Relaxed surfaces of Ra4SnPb3 (Pmm2)

Miller indices refer to the conventional cell with roughly a = 4.9 Å, b = 5.5 Å, c = 13.1 Å. A slab's termination, or an adsorbate's site, needn't be the most stable one. Unless it was free, the lattice is the bulk crystal's, which may come from another functional.

A (001) slab (3 Pb, 4 Ra and 1 Sn atoms), relaxed in r2SCAN with the first 4 atoms held:
8
Lattice="4.948 0 0 0 5.5144 0 0 0 25.9556" pbc="T T F"
Pb 2.474 2.757 10.696
Ra 0 0 11.499
Ra 2.474 2.757 14.504
Sn 0 0 15.321
Ra 2.474 0 8.021
Pb 0 2.757 8.71
Pb 2.474 0 17.234
Ra 0 2.757 17.932

A (001) slab (3 Pb, 4 Ra and 1 Sn atoms), relaxed in r2SCAN with the first 4 atoms held:
8
Lattice="4.948 0 0 0 5.5144 0 0 0 26.0149" pbc="T T F"
Pb 2.474 0 10.671
Ra 0 2.757 11.452
Ra 2.474 0 14.516
Pb 0 2.757 15.281
Ra 2.474 2.757 8.006
Sn 0 0 8.763
Pb 2.474 2.757 17.277
Ra 0 0 17.974
